Relaxed structures from a DFT study of CHCO adsorbed on Ru(0001) precovered with 11.8 O per nm²

They can include metastable forms and reference structures, such as a clean host or a free molecule. Learned potentials proposed many of the starting structures, and made any amorphous part.

A slab (C2HO13Ru64), relaxed in rev-vdW-DF2 with the first 32 atoms held:
80
Lattice="10.8425 0 0 -5.4212 9.3898 0 0 0 22.5" pbc="T T F"
Ru 0 1.565 6
Ru 2.711 1.565 6
Ru 5.421 1.565 6
Ru 8.132 1.565 6
Ru -1.355 3.912 6
Ru 1.355 3.912 6
Ru 4.066 3.912 6
Ru 6.777 3.912 6
Ru -2.711 6.26 6
Ru 0 6.26 6
Ru 2.711 6.26 6
Ru 5.421 6.26 6
Ru -4.066 8.607 6
Ru -1.355 8.607 6
Ru 1.355 8.607 6
Ru 4.066 8.607 6
Ru 1.355 0.783 8.138
Ru 4.066 0.783 8.138
Ru 6.777 0.783 8.138
Ru 9.487 0.783 8.138
Ru 0 3.13 8.138
Ru 2.711 3.13 8.138
Ru 5.421 3.13 8.138
Ru 8.132 3.13 8.138
Ru -1.355 5.477 8.138
Ru 1.355 5.477 8.138
Ru 4.066 5.477 8.138
Ru 6.777 5.477 8.138
Ru -2.711 7.825 8.138
Ru 0 7.825 8.138
Ru 2.711 7.825 8.138
Ru 5.421 7.825 8.138
Ru 0.001 1.555 10.219
Ru 8.129 1.559 10.249
Ru -2.737 6.274 10.246
Ru 2.731 6.266 10.219
Ru 1.363 8.609 10.246
Ru 2.695 1.558 10.266
Ru 5.421 1.565 10.294
Ru -1.348 3.91 10.296
Ru 1.338 3.913 10.289
Ru 4.062 3.928 10.266
Ru 6.77 3.928 10.262
Ru -0.001 6.246 10.284
Ru 5.415 6.243 10.268
Ru -4.06 8.612 10.262
Ru -1.377 8.607 10.258
Ru 4.053 8.61 10.305
Ru 9.481 0.772 12.399
Ru 2.691 3.137 12.415
Ru 8.138 3.137 12.419
Ru -0.007 7.825 12.392
Ru 2.712 7.822 12.404
Ru 5.387 7.841 12.413
Ru 1.335 0.785 12.456
Ru 4.053 0.777 12.488
Ru 6.811 0.762 12.466
Ru 5.42 3.145 12.492
Ru -0.008 3.179 12.466
Ru -1.274 5.445 12.456
Ru 1.278 5.45 12.457
Ru 4.03 5.488 12.464
Ru 6.796 5.463 12.478
Ru -2.694 7.818 12.478
O -0.039 1.557 13.635
O 2.662 1.616 13.675
O 5.438 1.555 13.665
O 8.193 1.568 13.665
O 3.991 3.924 13.678
O 6.837 3.905 13.698
O -2.647 6.214 13.66
O 2.659 6.27 13.652
O 5.385 6.313 13.662
O 1.38 8.548 13.66
O -4.133 8.6 13.667
O -1.319 8.56 13.692
C 0.017 5.426 14.088
C -0.107 4.067 14.494
H 0.032 6.213 14.856
O -0.249 3.453 15.503

A slab (C2HO13Ru64), relaxed in rev-vdW-DF2 with the first 32 atoms held:
80
Lattice="10.8425 0 0 -5.4212 9.3898 0 0 0 22.5" pbc="T T F"
Ru 0 1.565 6
Ru 2.711 1.565 6
Ru 5.421 1.565 6
Ru 8.132 1.565 6
Ru -1.355 3.912 6
Ru 1.355 3.912 6
Ru 4.066 3.912 6
Ru 6.777 3.912 6
Ru -2.711 6.26 6
Ru 0 6.26 6
Ru 2.711 6.26 6
Ru 5.421 6.26 6
Ru -4.066 8.607 6
Ru -1.355 8.607 6
Ru 1.355 8.607 6
Ru 4.066 8.607 6
Ru 1.355 0.783 8.138
Ru 4.066 0.783 8.138
Ru 6.777 0.783 8.138
Ru 9.487 0.783 8.138
Ru 0 3.13 8.138
Ru 2.711 3.13 8.138
Ru 5.421 3.13 8.138
Ru 8.132 3.13 8.138
Ru -1.355 5.477 8.138
Ru 1.355 5.477 8.138
Ru 4.066 5.477 8.138
Ru 6.777 5.477 8.138
Ru -2.711 7.825 8.138
Ru 0 7.825 8.138
Ru 2.711 7.825 8.138
Ru 5.421 7.825 8.138
Ru 0.002 1.557 10.236
Ru 8.125 1.557 10.245
Ru 2.725 6.262 10.234
Ru 1.362 8.609 10.244
Ru 2.702 1.553 10.259
Ru 5.421 1.564 10.297
Ru -1.374 3.932 10.275
Ru 1.362 3.933 10.267
Ru 4.064 3.925 10.259
Ru 6.768 3.923 10.258
Ru -0.003 6.239 10.307
Ru 5.414 6.249 10.265
Ru -2.729 6.271 10.263
Ru -4.07 8.618 10.264
Ru -1.379 8.606 10.257
Ru 4.058 8.614 10.311
Ru -0.005 3.137 12.31
Ru 9.489 0.779 12.417
Ru 2.699 3.135 12.401
Ru 8.136 3.136 12.41
Ru -0.009 7.826 12.383
Ru 2.709 7.818 12.399
Ru 5.388 7.846 12.423
Ru 1.325 0.793 12.469
Ru 4.053 0.769 12.492
Ru 6.812 0.754 12.47
Ru 5.421 3.137 12.493
Ru -1.265 5.408 12.49
Ru 1.271 5.417 12.491
Ru 4.037 5.486 12.458
Ru 6.789 5.459 12.472
Ru -2.698 7.822 12.479
O -0.038 1.663 13.647
O -2.649 6.208 13.648
O 2.661 6.263 13.643
O 5.438 1.548 13.667
O 2.66 1.622 13.674
O 8.194 1.572 13.668
O 3.994 3.923 13.676
O 6.838 3.904 13.697
O 5.386 6.309 13.664
O -1.319 8.549 13.696
O 1.378 8.537 13.663
O -4.134 8.607 13.681
C 0.007 5.441 14.19
H 0.002 6.381 14.767
C 0.025 4.364 15.013
O 0.04 3.511 15.791

A slab (C2HO13Ru64), relaxed in rev-vdW-DF2 with the first 32 atoms held:
80
Lattice="10.8425 0 0 -5.4212 9.3898 0 0 0 22.5" pbc="T T F"
Ru 0 1.565 6
Ru 2.711 1.565 6
Ru 5.421 1.565 6
Ru 8.132 1.565 6
Ru -1.355 3.912 6
Ru 1.355 3.912 6
Ru 4.066 3.912 6
Ru 6.777 3.912 6
Ru -2.711 6.26 6
Ru 0 6.26 6
Ru 2.711 6.26 6
Ru 5.421 6.26 6
Ru -4.066 8.607 6
Ru -1.355 8.607 6
Ru 1.355 8.607 6
Ru 4.066 8.607 6
Ru 1.355 0.783 8.138
Ru 4.066 0.783 8.138
Ru 6.777 0.783 8.138
Ru 9.487 0.783 8.138
Ru 0 3.13 8.138
Ru 2.711 3.13 8.138
Ru 5.421 3.13 8.138
Ru 8.132 3.13 8.138
Ru -1.355 5.477 8.138
Ru 1.355 5.477 8.138
Ru 4.066 5.477 8.138
Ru 6.777 5.477 8.138
Ru -2.711 7.825 8.138
Ru 0 7.825 8.138
Ru 2.711 7.825 8.138
Ru 5.421 7.825 8.138
Ru -0.009 1.556 10.242
Ru 2.694 1.565 10.246
Ru 8.144 1.558 10.245
Ru 4.057 3.925 10.246
Ru 6.775 3.932 10.246
Ru -2.735 6.272 10.245
Ru 2.729 6.276 10.243
Ru -1.374 8.596 10.243
Ru 1.368 8.596 10.243
Ru 5.415 1.568 10.317
Ru -1.35 3.911 10.295
Ru 1.34 3.911 10.29
Ru -0.001 6.248 10.286
Ru 5.421 6.248 10.29
Ru -4.06 8.604 10.283
Ru 4.052 8.611 10.282
Ru 4.092 0.798 12.406
Ru 6.75 0.797 12.406
Ru 2.717 3.122 12.4
Ru 5.418 3.096 12.41
Ru 8.112 3.115 12.395
Ru -0.001 7.854 12.378
Ru 1.365 0.798 12.469
Ru 9.476 0.797 12.476
Ru -0.007 3.19 12.467
Ru 1.276 5.438 12.462
Ru -1.283 5.45 12.464
Ru 4.035 5.456 12.479
Ru 6.802 5.457 12.482
Ru -2.691 7.814 12.482
Ru 2.686 7.817 12.482
Ru 5.416 7.826 12.49
O 0.01 1.618 13.661
O 2.752 1.605 13.659
O 8.088 1.605 13.664
O 6.79 3.85 13.663
O 4.046 3.852 13.663
O -2.64 6.206 13.683
O 2.635 6.204 13.676
O 5.417 6.24 13.677
O -4.056 8.61 13.684
O -1.299 8.626 13.66
O 1.294 8.622 13.662
O 4.05 8.609 13.69
C 0.018 5.442 14.091
C -0.215 4.102 14.494
H 0.05 6.234 14.854
O -0.476 3.49 15.48

A slab (C2HO13Ru64), relaxed in rev-vdW-DF2 with the first 32 atoms held:
80
Lattice="10.8425 0 0 -5.4212 9.3898 0 0 0 22.5" pbc="T T F"
Ru 0 1.565 6
Ru 2.711 1.565 6
Ru 5.421 1.565 6
Ru 8.132 1.565 6
Ru -1.355 3.912 6
Ru 1.355 3.912 6
Ru 4.066 3.912 6
Ru 6.777 3.912 6
Ru -2.711 6.26 6
Ru 0 6.26 6
Ru 2.711 6.26 6
Ru 5.421 6.26 6
Ru -4.066 8.607 6
Ru -1.355 8.607 6
Ru 1.355 8.607 6
Ru 4.066 8.607 6
Ru 1.355 0.783 8.138
Ru 4.066 0.783 8.138
Ru 6.777 0.783 8.138
Ru 9.487 0.783 8.138
Ru 0 3.13 8.138
Ru 2.711 3.13 8.138
Ru 5.421 3.13 8.138
Ru 8.132 3.13 8.138
Ru -1.355 5.477 8.138
Ru 1.355 5.477 8.138
Ru 4.066 5.477 8.138
Ru 6.777 5.477 8.138
Ru -2.711 7.825 8.138
Ru 0 7.825 8.138
Ru 2.711 7.825 8.138
Ru 5.421 7.825 8.138
Ru -1.365 3.919 10.246
Ru -1.369 8.599 10.238
Ru -0.02 1.593 10.271
Ru 2.72 1.585 10.264
Ru 5.427 1.572 10.263
Ru 8.12 1.582 10.263
Ru 1.346 3.883 10.282
Ru 4.08 3.928 10.258
Ru 6.775 3.909 10.286
Ru -2.716 6.271 10.265
Ru -0.028 6.261 10.278
Ru 2.725 6.256 10.255
Ru 5.41 6.271 10.278
Ru -4.069 8.596 10.265
Ru 1.362 8.615 10.267
Ru 4.062 8.59 10.262
Ru 1.353 0.79 12.296
Ru 1.342 5.493 12.316
Ru 4.066 0.788 12.404
Ru 9.492 0.784 12.408
Ru -1.293 5.49 12.406
Ru -0.009 7.79 12.408
Ru 6.784 0.789 12.505
Ru 0.09 3.087 12.465
Ru 2.623 3.056 12.47
Ru 5.397 3.11 12.473
Ru 8.163 3.118 12.479
Ru 4.044 5.474 12.493
Ru 6.776 5.485 12.498
Ru -2.688 7.831 12.467
Ru 2.691 7.792 12.479
Ru 5.422 7.846 12.488
O -1.242 3.934 13.646
O 5.354 1.559 13.69
O 8.218 1.564 13.702
O 3.984 3.859 13.652
O 6.78 3.899 13.678
O 2.579 6.177 13.688
O -2.623 6.252 13.674
O 5.416 6.274 13.715
O 1.312 8.543 13.666
O -1.337 8.624 13.651
O 4.081 8.659 13.677
O -4.044 8.755 13.658
C 1.353 2.715 14.157
H 1.353 1.754 14.696
C 1.282 3.758 15.017
O 1.201 4.622 15.776

A slab (C2HO13Ru64), relaxed in rev-vdW-DF2 with the first 32 atoms held:
80
Lattice="10.8425 0 0 -5.4212 9.3898 0 0 0 22.5" pbc="T T F"
Ru 0 1.565 6
Ru 2.711 1.565 6
Ru 5.421 1.565 6
Ru 8.132 1.565 6
Ru -1.355 3.912 6
Ru 1.355 3.912 6
Ru 4.066 3.912 6
Ru 6.777 3.912 6
Ru -2.711 6.26 6
Ru 0 6.26 6
Ru 2.711 6.26 6
Ru 5.421 6.26 6
Ru -4.066 8.607 6
Ru -1.355 8.607 6
Ru 1.355 8.607 6
Ru 4.066 8.607 6
Ru 1.355 0.783 8.138
Ru 4.066 0.783 8.138
Ru 6.777 0.783 8.138
Ru 9.487 0.783 8.138
Ru 0 3.13 8.138
Ru 2.711 3.13 8.138
Ru 5.421 3.13 8.138
Ru 8.132 3.13 8.138
Ru -1.355 5.477 8.138
Ru 1.355 5.477 8.138
Ru 4.066 5.477 8.138
Ru 6.777 5.477 8.138
Ru -2.711 7.825 8.138
Ru 0 7.825 8.138
Ru 2.711 7.825 8.138
Ru 5.421 7.825 8.138
Ru 1.357 3.9 10.236
Ru 5.422 6.267 10.247
Ru 4.077 8.614 10.215
Ru 0.005 1.568 10.303
Ru 2.719 1.581 10.265
Ru 5.42 1.576 10.267
Ru 8.127 1.573 10.267
Ru -1.369 3.912 10.266
Ru 4.064 3.91 10.254
Ru 6.776 3.915 10.283
Ru -2.722 6.26 10.257
Ru -0.01 6.269 10.265
Ru 2.7 6.255 10.299
Ru -4.074 8.618 10.306
Ru -1.361 8.614 10.254
Ru 1.334 8.612 10.255
Ru 9.491 0.769 12.398
Ru -0.007 3.126 12.419
Ru 1.376 5.492 12.413
Ru 4.032 5.496 12.4
Ru -2.729 7.831 12.415
Ru 2.684 7.788 12.396
Ru 5.388 7.835 12.382
Ru 4.045 0.777 12.478
Ru 6.774 0.783 12.502
Ru 5.41 3.137 12.495
Ru 8.155 3.116 12.483
Ru 2.685 3.153 12.46
Ru -1.371 5.476 12.512
Ru 6.769 5.515 12.48
Ru 0.011 7.813 12.47
Ru 1.298 0.755 12.607
O 4.038 8.57 13.63
O 8.203 1.548 13.687
C 2.717 1.597 13.708
O 5.404 1.563 13.716
O -1.319 3.857 13.7
O 1.333 3.937 13.669
O 6.785 3.93 13.676
O 4.023 3.986 13.686
O 0.055 6.25 13.682
O -2.756 6.337 13.707
O 5.366 6.318 13.66
O -1.403 8.589 13.678
O 1.386 8.552 13.682
C 0.724 0.464 14.393
H 2.872 1.698 14.79
O 0.478 0.344 15.51
